Relaxed structures from a DFT study of interstitial Si at the C core of the basal 90° Shockley partial in SiC (P63mc)

They can include metastable forms and reference structures, such as a clean host or a free molecule. Learned potentials proposed many of the starting structures, and made any amorphous part.

The defect in the perfect supercell (C448Si449, charge -2), relaxed in r2SCAN:
897
Lattice="18.6574 -20.1532 -1.5388 18.6574 20.1532 1.5388 0 0 12.3107" pbc="T T T"
Si 17.781 -17.663 0.003
C 17.769 -15.745 0.002
Si 15.992 -15.12 0.008
Si 21.335 -15.11 0.001
C 15.99 -13.224 0.004
C 21.328 -13.218 0.003
Si 14.214 -12.596 0.004
Si 19.547 -12.598 0.002
Si 24.878 -12.595 -0.001
C 14.213 -10.699 0.003
C 19.545 -10.7 0.002
C 24.876 -10.699 0.001
Si 10.658 -10.076 0.001
Si 15.991 -10.078 0.002
Si 21.322 -10.079 0.001
Si 26.652 -10.078 0.001
C 10.66 -8.188 0
C 15.991 -8.188 0.001
C 21.321 -8.189 0.001
C 26.65 -8.19 0.002
Si 7.105 -7.556 -0.001
Si 12.437 -7.558 0
Si 17.768 -7.559 0.001
Si 23.097 -7.56 0.002
Si 28.427 -7.559 0.003
C 7.112 -5.665 -0.003
C 12.441 -5.664 -0.001
C 17.768 -5.664 0.001
C 23.095 -5.665 0.003
C 28.424 -5.666 0.005
Si 5.331 -5.033 -0.001
Si 10.663 -5.04 -0.002
Si 15.992 -5.041 0
Si 21.32 -5.042 0.002
Si 26.649 -5.041 0.004
Si 31.983 -5.042 0.006
C 5.339 -3.152 -0.007
C 10.67 -3.152 -0.004
C 15.994 -3.153 0
C 21.318 -3.153 0.002
C 26.643 -3.153 0.005
C 31.974 -3.152 0.008
Si 3.543 -2.493 0.01
Si 8.891 -2.52 -0.006
Si 14.218 -2.522 -0.002
Si 19.543 -2.522 0.001
Si 24.869 -2.521 0.004
Si 30.201 -2.519 0.007
C 8.907 -0.625 -0.01
C 14.221 -0.627 -0.002
C 19.542 -0.628 0.001
C 24.863 -0.626 0.003
C 30.181 -0.625 0.007
Si 15.995 -0.004 -0.001
Si 21.317 -0.003 0.002
Si 26.64 -0.002 0.005
Si 31.966 -0.005 0.009
Si 35.651 -0.604 0.07
C 1.37 -0.711 0.974
Si 2.868 0.046 1.446
Si 20.436 -17.65 1.534
C 20.434 -15.741 1.533
Si 18.653 -15.122 1.538
C 13.318 -13.216 1.544
C 18.656 -13.225 1.54
C 23.993 -13.221 1.54
Si 16.88 -12.596 1.542
Si 22.213 -12.595 1.54
C 11.545 -10.697 1.541
C 16.879 -10.698 1.541
C 22.212 -10.698 1.541
Si 13.324 -10.076 1.54
Si 18.657 -10.079 1.54
Si 23.988 -10.078 1.54
C 7.995 -8.189 1.539
C 13.325 -8.187 1.539
C 18.656 -8.188 1.54
C 23.985 -8.189 1.54
C 29.314 -8.193 1.541
Si 9.771 -7.557 1.538
Si 15.102 -7.558 1.539
Si 20.432 -7.56 1.54
Si 25.762 -7.559 1.541
C 9.776 -5.663 1.537
C 15.104 -5.664 1.539
C 20.432 -5.664 1.54
C 25.759 -5.665 1.542
C 31.088 -5.669 1.545
Si 7.996 -5.038 1.535
Si 13.328 -5.04 1.538
Si 18.656 -5.041 1.54
Si 23.984 -5.041 1.541
Si 29.315 -5.041 1.544
C 8.006 -3.151 1.533
C 13.332 -3.152 1.537
C 18.656 -3.153 1.54
C 23.98 -3.153 1.542
C 29.307 -3.153 1.545
Si 6.223 -2.518 1.527
Si 11.555 -2.521 1.535
Si 16.881 -2.522 1.538
Si 22.206 -2.522 1.541
Si 27.533 -2.521 1.544
C 6.255 -0.62 1.525
C 11.562 -0.626 1.534
C 16.882 -0.628 1.538
C 22.203 -0.627 1.54
C 27.521 -0.626 1.544
Si 8.018 0 1.532
Si 13.333 -0.003 1.536
Si 18.656 -0.004 1.539
Si 23.979 -0.003 1.542
Si 29.299 -0.003 1.547
C 2.721 1.931 1.536
C 8.016 1.891 1.534
C 13.335 1.885 1.537
C 18.657 1.884 1.539
C 23.98 1.886 1.542
C 29.305 1.888 1.546
Si 4.481 2.543 1.536
Si 9.785 2.518 1.536
Si 15.108 2.515 1.538
Si 20.432 2.516 1.54
Si 25.757 2.518 1.543
Si 31.088 2.518 1.549
C 4.466 4.435 1.536
C 9.783 4.414 1.538
C 15.107 4.409 1.539
C 20.433 4.41 1.54
C 25.759 4.413 1.543
C 31.088 4.418 1.547
Si 8.004 5.039 1.537
Si 13.33 5.034 1.538
Si 18.657 5.034 1.54
Si 23.985 5.037 1.542
Si 29.314 5.038 1.544
C 8 6.928 1.538
C 13.327 6.92 1.539
C 18.657 6.919 1.54
C 23.985 6.924 1.541
C 29.313 6.928 1.543
Si 11.55 7.554 1.539
Si 16.88 7.551 1.54
Si 22.209 7.555 1.54
Si 27.538 7.558 1.541
C 11.547 9.447 1.54
C 16.879 9.441 1.54
C 22.21 9.446 1.539
C 27.539 9.452 1.54
Si 13.324 10.069 1.54
Si 18.657 10.068 1.54
Si 23.985 10.076 1.539
C 18.658 11.948 1.539
C 13.32 11.953 1.542
C 23.988 11.96 1.537
Si 15.1 12.582 1.543
Si 20.442 12.582 1.54
C 15.095 14.468 1.544
C 20.454 14.457 1.539
Si 18.677 15.064 1.531
C 18.685 16.9 1.494
Si 16.884 17.392 1.531
C 18.642 -18.25 1.567
C 15.087 -15.707 1.56
Si 32.869 -2.526 1.555
C 32.785 -0.626 1.586
C 34.618 1.953 1.592
Si 34.518 0.077 1.774
Si 19.479 17.659 3.028
Si 17.75 -17.617 3.093
C 17.754 -15.722 3.086
Si 15.981 -15.099 3.092
Si 21.32 -15.122 3.072
C 15.988 -13.212 3.085
C 21.323 -13.227 3.077
Si 14.21 -12.59 3.082
Si 19.545 -12.598 3.078
Si 24.878 -12.596 3.078
C 14.212 -10.695 3.08
C 19.546 -10.7 3.079
C 24.877 -10.7 3.079
Si 10.657 -10.075 3.079
Si 15.991 -10.076 3.079
Si 21.322 -10.079 3.078
Si 26.652 -10.079 3.079
C 10.66 -8.187 3.078
C 15.991 -8.187 3.079
C 21.32 -8.189 3.079
C 26.65 -8.19 3.08
Si 7.105 -7.555 3.077
Si 12.437 -7.557 3.078
Si 17.768 -7.559 3.079
Si 23.097 -7.559 3.079
Si 28.427 -7.56 3.08
C 7.11 -5.663 3.076
C 12.44 -5.663 3.077
C 17.769 -5.664 3.078
C 23.095 -5.664 3.08
C 28.422 -5.666 3.082
Si 5.328 -5.033 3.071
Si 10.662 -5.039 3.076
Si 15.992 -5.041 3.078
Si 21.32 -5.041 3.079
Si 26.648 -5.041 3.081
Si 31.978 -5.046 3.088
C 10.669 -3.152 3.074
C 15.994 -3.153 3.077
C 21.318 -3.153 3.079
C 26.642 -3.153 3.082
C 31.966 -3.158 3.091
C 5.338 -3.147 3.07
Si 3.543 -2.518 3.057
Si 8.89 -2.52 3.072
Si 14.218 -2.522 3.076
Si 19.543 -2.522 3.078
Si 24.869 -2.521 3.08
Si 30.194 -2.522 3.089
C 3.592 -0.616 3.06
C 8.905 -0.625 3.072
C 14.222 -0.627 3.075
C 19.542 -0.628 3.078
C 24.861 -0.627 3.08
C 30.156 -0.626 3.099
Si 5.357 -0.001 3.069
Si 10.673 -0.003 3.074
Si 15.995 -0.004 3.076
Si 21.317 -0.003 3.079
Si 26.638 -0.002 3.082
Si 31.923 -0.002 3.116
C 5.356 1.894 3.074
C 10.674 1.887 3.075
C 15.996 1.884 3.077
C 21.318 1.885 3.079
C 26.641 1.887 3.082
C 31.961 1.896 3.097
Si 7.123 2.519 3.075
Si 12.446 2.516 3.076
Si 17.77 2.515 3.078
Si 23.094 2.517 3.08
Si 28.42 2.519 3.084
Si 33.738 2.558 3.115
C 7.119 4.417 3.076
C 12.444 4.41 3.077
C 17.77 4.408 3.079
C 23.096 4.411 3.08
C 28.422 4.415 3.083
Si 5.34 5.042 3.078
Si 10.666 5.035 3.077
Si 15.993 5.033 3.078
Si 21.321 5.035 3.079
Si 26.648 5.038 3.082
Si 31.972 5.048 3.088
C 10.663 6.923 3.078
C 15.992 6.918 3.078
C 21.321 6.921 3.079
C 26.648 6.926 3.08
Si 8.886 7.556 3.078
Si 14.215 7.551 3.078
Si 19.544 7.552 3.079
Si 24.873 7.558 3.08
Si 30.201 7.562 3.081
C 14.212 9.442 3.079
C 19.545 9.441 3.079
C 8.883 9.451 3.079
C 24.874 9.45 3.079
Si 10.66 10.073 3.079
Si 15.99 10.066 3.08
Si 21.322 10.07 3.08
Si 26.649 10.077 3.079
C 15.986 11.947 3.082
C 21.325 11.95 3.081
Si 12.436 12.591 3.081
Si 17.767 12.581 3.081
Si 23.099 12.595 3.077
C 17.766 14.46 3.081
C 23.105 14.481 3.075
Si 15.982 15.075 3.104
Si 21.322 15.118 3.084
C 15.967 16.938 3.116
C 21.318 16.985 3.088
Si 37.12 0.017 3.217
C 35.364 -0.623 3.271
C 18.756 19.329 3.268
C 18.644 -18.258 4.619
Si 20.427 -17.642 4.608
C 15.086 -15.721 4.629
C 20.43 -15.739 4.613
Si 18.651 -15.113 4.619
C 13.319 -13.217 4.621
C 18.657 -13.22 4.619
C 23.99 -13.227 4.615
Si 16.88 -12.588 4.62
Si 22.211 -12.599 4.615
C 11.546 -10.697 4.618
C 16.88 -10.694 4.619
C 22.211 -10.701 4.616
Si 13.323 -10.075 4.619
Si 18.658 -10.077 4.618
Si 23.987 -10.079 4.617
C 7.995 -8.188 4.616
C 13.325 -8.186 4.617
C 18.656 -8.187 4.617
C 23.985 -8.189 4.618
C 29.312 -8.194 4.619
Si 9.771 -7.556 4.616
Si 15.103 -7.558 4.617
Si 20.433 -7.559 4.617
Si 25.761 -7.56 4.618
C 9.776 -5.663 4.615
C 15.105 -5.663 4.617
C 20.432 -5.664 4.618
C 25.758 -5.665 4.619
C 31.082 -5.672 4.623
Si 7.996 -5.037 4.613
Si 13.328 -5.04 4.616
Si 18.656 -5.041 4.617
Si 23.983 -5.041 4.619
Si 29.31 -5.042 4.623
C 8.004 -3.15 4.611
C 13.332 -3.152 4.615
C 18.657 -3.153 4.617
C 23.979 -3.153 4.619
C 29.301 -3.155 4.625
Si 6.222 -2.518 4.606
Si 11.555 -2.521 4.612
Si 16.881 -2.522 4.616
Si 22.205 -2.522 4.618
Si 27.528 -2.521 4.623
Si 32.854 -2.525 4.635
C 0.873 -0.622 4.627
C 6.246 -0.624 4.606
C 11.564 -0.627 4.611
C 16.883 -0.628 4.615
C 22.201 -0.627 4.617
C 27.511 -0.626 4.626
Si 2.652 -0.004 4.581
Si 8.013 -0.002 4.609
Si 13.335 -0.004 4.613
Si 18.657 -0.004 4.617
Si 23.976 -0.003 4.619
Si 29.284 -0.002 4.633
C 2.669 1.888 4.609
C 8.013 1.888 4.613
C 13.335 1.885 4.615
C 18.658 1.884 4.617
C 23.979 1.886 4.619
C 29.296 1.89 4.627
Si 4.446 2.513 4.606
Si 9.783 2.517 4.614
Si 15.108 2.515 4.616
Si 20.433 2.516 4.618
Si 25.755 2.519 4.62
Si 31.075 2.524 4.631
C 4.446 4.414 4.612
C 9.781 4.412 4.616
C 15.107 4.409 4.617
C 20.433 4.409 4.618
C 25.758 4.413 4.62
C 31.081 4.422 4.626
Si 8.002 5.036 4.615
Si 13.33 5.033 4.616
Si 18.657 5.033 4.618
Si 23.984 5.037 4.619
Si 29.309 5.041 4.623
C 7.999 6.926 4.616
C 13.327 6.92 4.617
C 18.657 6.918 4.618
C 23.985 6.924 4.619
C 29.311 6.93 4.62
Si 11.55 7.553 4.616
Si 16.88 7.551 4.617
Si 22.209 7.555 4.619
Si 27.536 7.559 4.619
C 11.546 9.446 4.618
C 16.879 9.44 4.619
C 22.21 9.445 4.619
C 27.538 9.453 4.618
Si 13.323 10.068 4.618
Si 18.656 10.068 4.619
Si 23.985 10.077 4.618
C 18.655 11.947 4.621
C 13.318 11.951 4.62
C 23.988 11.962 4.617
Si 15.097 12.577 4.626
Si 20.432 12.591 4.618
C 15.086 14.457 4.636
C 20.43 14.472 4.619
Si 18.646 15.095 4.632
C 18.643 16.943 4.642
Si 16.88 17.636 4.63
C 32.784 -0.626 4.669
Si 34.545 0.01 4.729
C 34.615 1.91 4.652
C 5.335 -3.148 6.147
Si 3.549 -2.516 6.142
Si 8.892 -2.52 6.148
C 3.563 -0.623 6.12
C 8.909 -0.626 6.143
Si 5.339 -0.004 6.134
Si 10.676 -0.003 6.148
Si 37.302 -0.002 6.149
C 5.341 1.888 6.146
Si 7.115 2.516 6.149
Si 21.313 15.122 6.149
Si 19.525 17.626 6.136
Si 17.755 -17.629 6.155
C 17.759 -15.728 6.157
Si 15.983 -15.101 6.16
Si 21.321 -15.12 6.152
C 15.989 -13.213 6.158
C 21.324 -13.226 6.153
Si 14.211 -12.59 6.16
Si 19.546 -12.595 6.156
Si 24.878 -12.597 6.153
C 14.212 -10.695 6.158
C 19.546 -10.698 6.157
C 24.876 -10.701 6.155
Si 10.657 -10.075 6.157
Si 15.991 -10.076 6.158
Si 21.322 -10.078 6.155
Si 26.652 -10.079 6.155
C 10.66 -8.187 6.155
C 15.991 -8.187 6.157
C 21.321 -8.188 6.156
C 26.648 -8.191 6.157
Si 7.105 -7.555 6.154
Si 12.437 -7.557 6.156
Si 17.768 -7.559 6.156
Si 23.097 -7.559 6.157
Si 28.425 -7.561 6.158
C 7.109 -5.662 6.153
C 12.441 -5.663 6.155
C 17.769 -5.664 6.156
C 23.096 -5.664 6.158
C 28.419 -5.668 6.16
Si 5.327 -5.034 6.15
Si 10.663 -5.039 6.153
Si 15.993 -5.041 6.156
Si 21.32 -5.041 6.157
Si 26.646 -5.042 6.159
Si 31.973 -5.046 6.163
C 10.67 -3.152 6.151
C 15.995 -3.153 6.155
C 21.318 -3.152 6.157
C 26.638 -3.154 6.16
C 31.959 -3.161 6.168
Si 14.219 -2.522 6.153
Si 19.543 -2.522 6.156
Si 24.866 -2.521 6.158
Si 30.188 -2.523 6.166
C 14.224 -0.628 6.152
C 19.542 -0.628 6.156
C 24.855 -0.627 6.158
C 30.156 -0.626 6.175
C 35.51 -0.624 6.19
Si 15.996 -0.004 6.154
Si 21.317 -0.003 6.157
Si 26.628 -0.002 6.161
Si 31.927 0.001 6.188
C 10.675 1.886 6.151
C 15.997 1.884 6.155
C 21.319 1.885 6.157
C 26.636 1.888 6.16
C 31.955 1.897 6.173
Si 12.447 2.516 6.153
Si 17.771 2.515 6.156
Si 23.094 2.517 6.158
Si 28.413 2.521 6.163
Si 33.737 2.537 6.177
C 7.113 4.413 6.152
C 12.444 4.41 6.155
C 17.77 4.408 6.156
C 23.096 4.411 6.158
C 28.418 4.417 6.161
Si 5.332 5.034 6.151
Si 10.667 5.035 6.154
Si 15.994 5.033 6.156
Si 21.321 5.035 6.157
Si 26.645 5.039 6.16
Si 31.971 5.046 6.164
C 10.664 6.923 6.155
C 15.992 6.918 6.156
C 21.321 6.921 6.157
C 26.647 6.927 6.158
Si 8.886 7.556 6.154
Si 14.215 7.551 6.156
Si 19.545 7.553 6.157
Si 24.872 7.558 6.157
Si 30.201 7.561 6.159
C 8.883 9.45 6.156
C 14.212 9.441 6.157
C 19.545 9.442 6.157
C 24.874 9.451 6.157
Si 10.659 10.072 6.157
Si 15.99 10.064 6.158
Si 21.321 10.075 6.157
Si 26.649 10.078 6.156
C 15.985 11.943 6.161
C 21.322 11.958 6.157
Si 12.433 12.589 6.159
Si 17.762 12.582 6.162
Si 23.096 12.6 6.154
C 17.752 14.459 6.168
C 23.098 14.492 6.152
Si 15.981 15.104 6.167
C 15.967 16.985 6.17
C 21.32 17.009 6.15
C 0.893 -0.625 7.64
C 18.652 -18.258 7.681
Si 20.438 -17.638 7.689
C 15.085 -15.71 7.689
C 20.436 -15.735 7.693
Si 18.655 -15.114 7.695
C 13.318 -13.216 7.699
C 18.658 -13.221 7.695
C 23.992 -13.225 7.691
Si 16.88 -12.593 7.698
Si 22.213 -12.594 7.691
C 11.546 -10.697 7.696
C 16.88 -10.697 7.697
C 22.212 -10.698 7.693
Si 13.324 -10.076 7.697
Si 18.657 -10.078 7.696
Si 23.987 -10.078 7.694
C 7.996 -8.188 7.693
C 13.326 -8.187 7.695
C 18.656 -8.188 7.695
C 23.985 -8.189 7.695
C 29.311 -8.195 7.697
Si 9.771 -7.557 7.694
Si 15.103 -7.558 7.695
Si 20.433 -7.559 7.695
Si 25.762 -7.559 7.696
C 9.776 -5.663 7.692
C 15.105 -5.664 7.694
C 20.432 -5.664 7.696
C 25.758 -5.665 7.698
C 31.079 -5.674 7.699
Si 7.997 -5.038 7.691
Si 13.328 -5.041 7.694
Si 18.656 -5.042 7.695
Si 23.983 -5.041 7.697
Si 29.308 -5.043 7.699
C 8.007 -3.151 7.687
C 13.333 -3.153 7.692
C 18.657 -3.153 7.695
C 23.979 -3.153 7.698
C 29.297 -3.157 7.701
Si 6.227 -2.518 7.683
Si 11.557 -2.521 7.69
Si 16.881 -2.522 7.694
Si 22.205 -2.522 7.697
Si 27.526 -2.521 7.699
Si 32.856 -2.525 7.702
C 6.253 -0.625 7.663
C 11.568 -0.627 7.686
C 16.882 -0.628 7.693
C 22.201 -0.627 7.697
C 27.504 -0.627 7.699
C 32.838 -0.625 7.705
Si 2.675 -0.008 7.661
Si 8.018 -0.003 7.677
Si 13.337 -0.003 7.69
Si 18.656 -0.004 7.695
Si 23.976 -0.003 7.698
Si 29.275 0 7.702
Si 34.628 0.001 7.701
C 2.669 1.888 7.683
C 8.013 1.888 7.685
C 13.336 1.885 7.691
C 18.658 1.884 7.695
C 23.978 1.886 7.698
C 29.293 1.891 7.701
C 34.629 1.9 7.702
Si 4.447 2.514 7.686
Si 9.784 2.517 7.688
Si 15.109 2.515 7.693
Si 20.433 2.516 7.696
Si 25.755 2.519 7.7
Si 31.072 2.527 7.705
C 4.446 4.414 7.69
C 9.781 4.412 7.691
C 15.107 4.409 7.694
C 20.433 4.409 7.696
C 25.757 4.414 7.699
C 31.078 4.424 7.702
Si 8.001 5.036 7.69
Si 13.331 5.034 7.693
Si 18.657 5.033 7.695
Si 23.983 5.037 7.697
Si 29.307 5.041 7.7
C 7.999 6.926 7.692
C 13.327 6.92 7.694
C 18.657 6.918 7.695
C 23.984 6.925 7.696
C 29.311 6.931 7.698
Si 11.551 7.554 7.694
Si 16.881 7.55 7.695
Si 22.208 7.556 7.696
Si 27.536 7.56 7.697
C 11.547 9.447 7.695
C 16.88 9.439 7.696
C 22.21 9.448 7.696
C 27.538 9.454 7.695
Si 13.324 10.069 7.696
Si 18.657 10.07 7.696
Si 23.985 10.078 7.695
C 13.319 11.954 7.697
C 18.657 11.951 7.698
C 23.987 11.965 7.693
Si 15.098 12.585 7.698
Si 20.43 12.597 7.694
C 15.088 14.473 7.701
C 20.428 14.489 7.693
Si 18.644 15.113 7.693
C 18.643 16.998 7.693
Si 16.862 17.628 7.7
Si 17.771 -17.627 9.228
C 17.766 -15.727 9.23
Si 15.987 -15.115 9.235
Si 21.334 -15.107 9.227
C 15.989 -13.221 9.237
C 21.328 -13.217 9.228
Si 14.213 -12.594 9.237
Si 19.547 -12.597 9.234
Si 24.879 -12.594 9.23
C 14.213 -10.698 9.235
C 19.546 -10.699 9.235
C 24.876 -10.699 9.232
Si 10.658 -10.076 9.235
Si 15.991 -10.078 9.236
Si 21.322 -10.079 9.233
Si 26.652 -10.079 9.233
C 10.661 -8.188 9.233
C 15.991 -8.188 9.234
C 21.321 -8.189 9.234
C 26.649 -8.19 9.235
Si 7.106 -7.556 9.232
Si 12.437 -7.558 9.234
Si 17.768 -7.559 9.234
Si 23.097 -7.559 9.235
Si 28.426 -7.56 9.236
C 7.112 -5.664 9.23
C 12.441 -5.664 9.232
C 17.769 -5.664 9.234
C 23.095 -5.664 9.236
C 28.421 -5.667 9.239
Si 5.332 -5.036 9.23
Si 10.663 -5.04 9.231
Si 15.992 -5.041 9.233
Si 21.32 -5.042 9.235
Si 26.647 -5.041 9.238
Si 31.974 -5.048 9.234
C 5.345 -3.151 9.223
C 10.671 -3.153 9.228
C 15.995 -3.153 9.233
C 21.318 -3.153 9.235
C 26.64 -3.153 9.239
C 31.961 -3.161 9.235
Si 3.564 -2.515 9.224
Si 8.894 -2.52 9.226
Si 14.219 -2.522 9.231
Si 19.543 -2.522 9.234
Si 24.867 -2.521 9.237
Si 30.19 -2.521 9.236
C 3.622 -0.623 9.168
C 8.917 -0.626 9.212
C 14.222 -0.627 9.23
C 19.542 -0.628 9.234
C 24.859 -0.627 9.238
C 30.156 -0.625 9.226
C 35.528 -0.629 9.189
Si 0.001 -0.001 9.153
Si 5.374 -0.002 9.199
Si 10.68 -0.002 9.222
Si 15.995 -0.004 9.232
Si 21.317 -0.003 9.235
Si 26.634 -0.002 9.24
Si 31.93 0.001 9.227
C 5.354 1.891 9.219
C 10.677 1.887 9.227
C 15.996 1.884 9.232
C 21.318 1.885 9.235
C 26.639 1.888 9.239
C 31.96 1.898 9.235
Si 7.123 2.519 9.224
Si 12.447 2.517 9.23
Si 17.77 2.515 9.234
Si 23.094 2.517 9.236
Si 28.417 2.52 9.242
Si 33.739 2.55 9.228
C 7.118 4.416 9.228
C 12.445 4.41 9.232
C 17.77 4.408 9.234
C 23.096 4.411 9.236
C 28.42 4.416 9.24
Si 5.337 5.037 9.227
Si 10.667 5.035 9.23
Si 15.994 5.033 9.233
Si 21.321 5.035 9.235
Si 26.647 5.038 9.238
Si 31.972 5.048 9.237
C 10.663 6.923 9.232
C 15.992 6.918 9.234
C 21.321 6.921 9.234
C 26.648 6.927 9.236
Si 8.886 7.556 9.231
Si 14.215 7.552 9.233
Si 19.545 7.552 9.234
Si 24.873 7.558 9.235
Si 30.201 7.562 9.237
C 14.213 9.443 9.234
C 19.546 9.442 9.234
C 8.883 9.45 9.233
C 24.874 9.451 9.233
Si 10.659 10.072 9.234
Si 15.992 10.066 9.233
Si 21.321 10.076 9.234
Si 26.65 10.078 9.234
C 15.989 11.947 9.233
C 21.321 11.962 9.233
Si 12.432 12.588 9.236
Si 17.766 12.589 9.234
Si 23.097 12.6 9.232
C 17.76 14.479 9.234
C 23.099 14.492 9.23
Si 15.98 15.104 9.235
Si 21.316 15.121 9.232
C 15.972 16.99 9.238
C 21.323 17.007 9.226
Si 19.535 17.635 9.223
C 1.014 -0.63 10.534
Si 34.531 0.065 10.63
C 6.289 -0.624 10.727
C 32.782 -0.631 10.744
Si 2.758 -0.004 10.705
Si 8.037 -0.001 10.748
C 34.622 1.952 10.748
C 18.722 -18.186 10.757
Si 20.485 -17.598 10.769
C 15.096 -15.731 10.779
C 20.461 -15.707 10.767
Si 18.663 -15.123 10.774
C 13.322 -13.223 10.777
C 18.659 -13.225 10.774
C 23.994 -13.219 10.769
Si 16.881 -12.598 10.776
Si 22.213 -12.595 10.771
C 11.547 -10.699 10.774
C 16.88 -10.699 10.774
C 22.212 -10.698 10.772
Si 13.325 -10.077 10.774
Si 18.657 -10.079 10.774
Si 23.987 -10.078 10.772
C 7.996 -8.19 10.771
C 13.326 -8.188 10.773
C 18.656 -8.189 10.773
C 23.985 -8.189 10.773
C 29.314 -8.193 10.775
Si 9.771 -7.557 10.771
Si 15.103 -7.559 10.773
Si 20.433 -7.56 10.773
Si 25.762 -7.559 10.774
C 9.777 -5.664 10.77
C 15.105 -5.664 10.772
C 20.432 -5.665 10.774
C 25.759 -5.665 10.776
C 31.087 -5.67 10.778
Si 7.998 -5.039 10.769
Si 13.328 -5.041 10.771
Si 18.656 -5.042 10.773
Si 23.984 -5.041 10.775
Si 29.314 -5.041 10.777
C 8.01 -3.153 10.765
C 13.332 -3.153 10.77
C 18.656 -3.153 10.773
C 23.98 -3.153 10.776
C 29.306 -3.153 10.779
Si 6.229 -2.518 10.765
Si 11.555 -2.521 10.768
Si 16.881 -2.522 10.772
Si 22.206 -2.522 10.774
Si 27.532 -2.521 10.777
Si 32.861 -2.528 10.77
C 11.563 -0.626 10.766
C 16.882 -0.628 10.771
C 22.202 -0.627 10.774
C 27.521 -0.626 10.777
Si 13.334 -0.003 10.769
Si 18.656 -0.004 10.773
Si 23.977 -0.003 10.776
Si 29.3 -0.003 10.777
C 2.696 1.898 10.756
C 8.02 1.891 10.761
C 13.335 1.885 10.77
C 18.657 1.884 10.773
C 23.979 1.886 10.776
C 29.304 1.889 10.779
Si 4.466 2.521 10.761
Si 9.788 2.52 10.765
Si 15.108 2.515 10.771
Si 20.432 2.516 10.774
Si 25.757 2.518 10.777
Si 31.086 2.519 10.779
C 4.457 4.421 10.767
C 9.784 4.415 10.769
C 15.107 4.409 10.772
C 20.433 4.409 10.774
C 25.758 4.413 10.777
C 31.087 4.418 10.779
Si 8.005 5.039 10.767
Si 13.33 5.034 10.771
Si 18.657 5.033 10.773
Si 23.984 5.037 10.775
Si 29.313 5.038 10.778
C 8 6.928 10.769
C 13.327 6.92 10.772
C 18.657 6.919 10.773
C 23.985 6.924 10.774
C 29.313 6.929 10.776
Si 11.55 7.553 10.771
Si 16.88 7.551 10.773
Si 22.209 7.555 10.773
Si 27.538 7.558 10.775
C 11.546 9.445 10.773
C 16.88 9.441 10.773
C 22.21 9.447 10.771
C 27.539 9.453 10.773
Si 13.323 10.067 10.773
Si 18.658 10.069 10.771
Si 23.985 10.077 10.772
C 13.317 11.95 10.774
C 18.658 11.95 10.77
C 23.988 11.963 10.77
Si 15.095 12.575 10.768
Si 20.432 12.597 10.773
C 15.083 14.454 10.76
C 20.433 14.489 10.773
Si 18.649 15.114 10.773
C 18.651 16.998 10.762
Si 16.87 17.625 10.775
Si 0.35 0.108 12.085
C 3.716 -0.608 12.215
Si 5.423 0.01 12.26
Si 10.675 -0.002 12.305
C 5.37 1.905 12.299
C 10.675 1.887 12.306
C 15.996 1.884 12.31
C 21.318 1.885 12.313
C 26.642 1.887 12.316
C 31.973 1.889 12.319
Si 7.132 2.528 12.302
Si 12.446 2.517 12.308
Si 17.77 2.515 12.311
Si 23.095 2.517 12.314
Si 28.422 2.518 12.317
Si 33.755 2.521 12.323
C 7.125 4.423 12.306
C 12.444 4.411 12.31
C 17.77 4.408 12.312
C 23.096 4.411 12.314
C 28.423 4.414 12.317
Si 5.343 5.044 12.306
Si 10.667 5.036 12.309
Si 15.993 5.033 12.311
Si 21.321 5.035 12.312
Si 26.649 5.037 12.315
Si 31.981 5.039 12.318
C 10.663 6.924 12.31
C 15.992 6.919 12.311
C 21.321 6.921 12.312
C 26.649 6.926 12.313
Si 8.886 7.556 12.31
Si 14.214 7.551 12.311
Si 19.545 7.553 12.311
Si 24.873 7.557 12.312
Si 30.204 7.558 12.314
C 14.212 9.442 12.312
C 19.546 9.442 12.311
C 24.874 9.45 12.311
C 8.883 9.451 12.311
Si 10.659 10.073 12.312
Si 15.99 10.066 12.312
Si 21.322 10.072 12.31
Si 26.65 10.077 12.311
C 15.986 11.947 12.311
C 21.325 11.953 12.307
Si 12.435 12.59 12.314
Si 17.767 12.578 12.307
Si 23.099 12.597 12.309
C 17.761 14.456 12.303
C 23.105 14.488 12.307
Si 15.975 15.068 12.292
Si 21.326 15.121 12.315
C 15.954 16.928 12.275
C 21.339 17.006 12.306
Si 19.562 17.645 12.299
